Relaxed surfaces of NiGaV (P4mm)

Miller indices refer to the conventional cell with roughly a = 2.9 Å, c = 8.9 Å. A slab's termination, or an adsorbate's site, needn't be the most stable one. Unless it was free, the lattice is the bulk crystal's, which may come from another functional.

A (001) slab (8 Ga, 8 Ni and 8 V atoms, net moment 0.5 μB), relaxed in r2SCAN with the first 10 atoms held:
24
Lattice="3.0087 0 0 0 6.0174 0 0 0 31.3428" pbc="T T F"
V 0 0 12.768
V 0 3.009 12.768
Ga 1.504 1.504 14.334
Ga 1.504 4.513 14.334
Ni 0 0 15.671
Ni 0 3.009 15.671
Ga 1.504 1.504 17.055
Ga 1.504 4.513 17.055
Ni 0 0 18.371
Ni 0 3.009 18.371
Ni 0 0 7.579
Ga 1.504 1.581 8.557
Ga 1.504 4.436 8.557
Ni 0 0 10.025
Ni 0 3.009 9.971
V 1.504 1.498 11.371
V 1.504 4.519 11.371
V 1.504 1.516 19.795
V 1.504 4.501 19.795
V 0 0 21.172
V 0 3.009 21.227
Ga 1.504 1.343 22.784
Ga 1.504 4.674 22.784
Ni 0 3.009 23.576

A (104) slab (24 Ga, 24 Ni and 24 V atoms), relaxed in r2SCAN with the first 28 atoms held:
72
Lattice="3.0087 0 0 0 29.3428 0 0 0 24.6102" pbc="T T F"
Ni 0 10.521 10.447
Ni 0 25.193 10.447
Ga 1.504 12.547 10.722
Ga 1.504 27.218 10.722
Ni 0 14.534 10.941
Ni 0 29.205 10.941
V 1.504 1.908 11.244
V 1.504 16.579 11.244
V 0 3.925 11.507
V 0 18.596 11.507
Ga 1.504 6.055 11.931
Ga 1.504 20.726 11.931
Ni 0 8.053 12.168
Ni 0 22.725 12.168
Ga 1.504 10.079 12.443
Ga 1.504 24.75 12.443
Ni 0 12.066 12.662
Ni 0 26.737 12.662
V 1.504 14.111 12.965
V 1.504 28.782 12.965
V 0 1.457 13.228
V 0 16.128 13.228
Ga 1.504 3.587 13.652
Ga 1.504 18.258 13.652
Ni 0 5.586 13.889
Ni 0 20.257 13.889
Ga 1.504 7.611 14.163
Ga 1.504 22.282 14.163
Ga 1.504 2.73 7.365
Ga 1.504 17.401 7.365
Ni 0 4.572 7.681
Ni 0 19.243 7.681
V 1.504 6.718 7.91
V 1.504 21.389 7.91
V 0 9.018 7.999
V 0 23.69 7.999
Ga 1.504 11.157 8.234
Ga 1.504 25.828 8.234
Ga 1.504 0.212 8.87
Ni 0 12.942 8.884
Ga 1.504 14.883 8.87
Ni 0 27.614 8.884
Ni 0 2.18 9.276
Ni 0 16.851 9.276
V 1.504 4.352 9.553
V 1.504 19.023 9.553
V 0 6.437 9.784
V 0 21.109 9.784
Ga 1.504 8.577 10.143
Ga 1.504 23.248 10.143
Ni 0 9.625 14.356
Ni 0 24.296 14.356
V 1.504 11.647 14.754
V 1.504 26.319 14.754
V 0 13.719 14.996
V 0 28.39 14.996
Ga 1.504 1.383 15.464
Ni 0 3.348 15.503
Ga 1.504 16.054 15.464
Ni 0 18.019 15.503
Ni 0 7.147 15.983
Ni 0 21.818 15.983
Ga 1.504 5.215 16.085
Ga 1.504 19.886 16.085
V 1.504 9.126 16.388
V 1.504 23.797 16.388
V 0 11.104 16.74
V 0 25.775 16.74
Ni 0 0.346 17.012
Ni 0 15.018 17.012
Ga 1.504 13.157 17.213
Ga 1.504 27.828 17.213

A (001) slab (4 Ga, 4 Ni and 4 V atoms, net moment 0.5 μB), relaxed in r2SCAN with the first 4 atoms held:
12
Lattice="3.0087 0 0 0 3.0087 0 0 0 29.9589" pbc="T T F"
Ga 1.504 1.504 12.95
Ni 0 0 14.287
Ga 1.504 1.504 15.671
Ni 0 0 16.988
Ga 1.504 1.504 7.319
Ni 0 0 8.531
V 1.504 1.504 10.025
V 0 0 11.389
V 1.504 1.504 18.411
V 0 0 19.786
Ga 1.504 1.504 21.389
Ni 0 0 22.424

A (207) slab (24 Ga, 24 Ni and 24 V atoms, net moment 0.4 μB), relaxed in r2SCAN with the first 28 atoms held:
72
Lattice="3.0087 0 0 0 26.9299 0 0 0 25.6653" pbc="T T F"
Ga 1.504 21.407 10.777
Ni 0 23.416 10.885
Ga 1.504 25.455 11.03
Ni 0 0.522 11.122
V 1.504 2.583 11.294
V 0 4.613 11.427
Ga 1.504 6.765 11.715
Ni 0 8.775 11.823
Ga 1.504 10.814 11.968
Ni 0 12.811 12.059
V 1.504 14.871 12.231
V 0 16.901 12.365
Ga 1.504 19.054 12.652
Ni 0 21.064 12.76
Ga 1.504 23.102 12.905
Ni 0 25.099 12.997
V 1.504 0.23 13.169
V 0 2.26 13.302
Ga 1.504 4.412 13.59
Ni 0 6.422 13.698
Ga 1.504 8.461 13.843
Ni 0 10.458 13.934
V 1.504 12.518 14.106
V 0 14.548 14.24
Ga 1.504 16.701 14.527
Ni 0 18.711 14.635
Ga 1.504 20.75 14.78
Ni 0 22.746 14.872
Ga 1.504 3.146 7.372
Ni 0 5.003 7.569
V 0 9.45 7.583
V 1.504 7.159 7.66
Ga 1.504 11.602 7.684
Ga 1.504 15.335 8.112
Ni 0 13.402 8.273
Ni 0 17.243 8.501
V 1.504 19.405 8.584
V 0 21.743 8.591
Ga 1.504 23.898 8.646
Ga 1.504 0.733 9.03
Ni 0 25.728 9.17
Ni 0 2.726 9.316
V 1.504 4.909 9.449
V 0 7.003 9.55
Ga 1.504 9.156 9.754
Ni 0 11.093 9.966
Ga 1.504 13.093 10.116
Ni 0 15.11 10.273
V 1.504 17.16 10.338
V 0 19.256 10.474
V 1.504 24.791 15.118
V 0 26.828 15.201
Ga 1.504 2.089 15.441
Ni 0 4.086 15.486
Ga 1.504 6.121 15.679
Ni 0 8.138 15.776
V 1.504 10.18 16.053
V 0 12.264 16.162
Ni 0 16.606 16.391
Ga 1.504 14.636 16.482
Ni 0 20.475 16.626
Ga 1.504 18.528 16.829
V 1.504 22.498 16.906
V 0 24.634 17.182
Ni 0 1.913 17.298
Ni 0 5.742 17.519
Ga 1.504 26.893 17.491
Ga 1.504 3.824 17.75
V 1.504 7.745 17.832
V 0 9.758 18.057
Ni 0 13.684 18.086
Ga 1.504 11.834 18.408

A (207) slab (24 Ga, 24 Ni and 24 V atoms, net moment 0.3 μB), relaxed in r2SCAN with the first 26 atoms held:
72
Lattice="3.0087 0 0 0 26.9299 0 0 0 25.702" pbc="T T F"
Ga 1.504 23.76 10.922
Ni 0 25.769 11.03
Ga 1.504 0.879 11.175
Ni 0 2.875 11.267
V 1.504 4.936 11.439
V 0 6.966 11.572
Ga 1.504 9.118 11.859
Ni 0 11.128 11.968
Ga 1.504 13.167 12.112
Ni 0 15.164 12.204
V 1.504 17.224 12.376
V 0 19.254 12.51
Ga 1.504 21.407 12.797
Ni 0 23.416 12.905
Ga 1.504 25.455 13.05
Ni 0 0.522 13.142
V 1.504 2.583 13.314
V 0 4.613 13.447
Ga 1.504 6.765 13.734
Ni 0 8.775 13.843
Ga 1.504 10.814 13.987
Ni 0 12.811 14.079
V 1.504 14.871 14.251
V 0 16.901 14.385
Ga 1.504 19.054 14.672
Ni 0 21.064 14.78
Ga 1.504 5.493 7.296
Ni 0 3.629 7.497
Ni 0 7.369 7.724
V 0 11.796 7.726
V 1.504 9.504 7.803
Ga 1.504 13.946 7.84
Ga 1.504 17.682 8.257
Ni 0 15.749 8.419
Ni 0 19.59 8.645
V 1.504 21.75 8.725
V 0 24.075 8.733
Ga 1.504 26.223 8.792
Ni 0 1.124 9.293
Ga 1.504 3.077 9.256
Ni 0 5.168 9.482
V 1.504 7.237 9.561
V 0 9.345 9.694
Ga 1.504 11.499 9.895
Ni 0 13.44 10.111
Ga 1.504 15.443 10.261
Ni 0 17.461 10.42
V 1.504 19.511 10.482
V 0 21.607 10.619
Ga 1.504 23.113 14.914
Ni 0 25.151 15
V 1.504 0.236 15.265
V 0 2.267 15.349
Ga 1.504 4.46 15.587
Ni 0 6.462 15.634
Ga 1.504 8.502 15.829
Ni 0 10.53 15.926
V 1.504 12.56 16.181
V 0 14.674 16.297
Ni 0 18.846 16.525
Ga 1.504 16.855 16.699
Ni 0 22.794 16.761
Ga 1.504 20.816 16.948
V 1.504 24.845 17.038
V 0 0.074 17.328
Ni 0 4.301 17.443
Ga 1.504 2.344 17.64
Ni 0 8.159 17.667
Ga 1.504 6.225 17.881
V 1.504 10.18 17.974
V 0 12.245 18.197
Ga 1.504 14.381 18.399

A (104) slab (24 Ga, 24 Ni and 24 V atoms, net moment 0.5 μB), relaxed in r2SCAN with the first 26 atoms held:
72
Lattice="3.0087 0 0 0 29.3428 0 0 0 24.885" pbc="T T F"
Ni 0 8.19 10.722
Ni 0 22.861 10.722
Ga 1.504 10.215 10.996
Ga 1.504 24.887 10.996
Ni 0 12.202 11.216
Ni 0 26.874 11.216
V 1.504 14.247 11.519
V 1.504 28.919 11.519
V 0 1.593 11.782
V 0 16.265 11.782
Ga 1.504 3.723 12.206
Ga 1.504 18.395 12.206
Ni 0 5.722 12.443
Ni 0 20.393 12.443
Ga 1.504 7.747 12.717
Ga 1.504 22.419 12.717
Ni 0 9.734 12.936
Ni 0 24.406 12.936
V 1.504 11.78 13.24
V 1.504 26.451 13.24
V 0 13.797 13.503
V 0 28.468 13.503
Ga 1.504 1.255 13.927
Ga 1.504 15.927 13.927
Ni 0 3.254 14.163
Ni 0 17.925 14.163
Ga 1.504 0.412 7.417
Ni 0 27.883 7.501
Ga 1.504 15.063 7.639
Ni 0 2.255 7.968
Ni 0 16.903 7.955
V 1.504 4.386 8.183
V 1.504 19.05 8.179
V 0 6.683 8.266
V 0 21.342 8.268
Ga 1.504 8.822 8.512
Ga 1.504 23.474 8.502
Ga 1.504 12.551 9.145
Ni 0 25.259 9.135
Ni 0 10.61 9.157
Ga 1.504 27.21 9.221
Ni 0 14.52 9.552
Ni 0 29.279 9.576
V 1.504 2.001 9.793
V 1.504 16.692 9.826
V 0 4.098 10.056
V 0 18.774 10.056
Ga 1.504 6.242 10.41
Ga 1.504 20.915 10.416
Ga 1.504 5.302 14.403
Ga 1.504 19.953 14.405
Ni 0 7.325 14.631
Ni 0 21.965 14.624
V 1.504 9.341 15.013
V 1.504 23.987 15.03
V 0 11.44 15.264
V 0 26.06 15.272
Ga 1.504 28.405 15.744
Ni 0 1.036 15.78
Ga 1.504 13.586 15.804
Ni 0 15.577 15.761
Ni 0 4.87 16.229
Ni 0 19.449 16.234
Ga 1.504 2.923 16.339
Ga 1.504 17.49 16.332
V 1.504 21.438 16.65
V 1.504 6.859 16.65
V 0 8.896 17.004
V 0 23.433 17.007
Ga 1.504 11.011 17.343
Ni 0 27.352 17.283
Ga 1.504 25.487 17.485
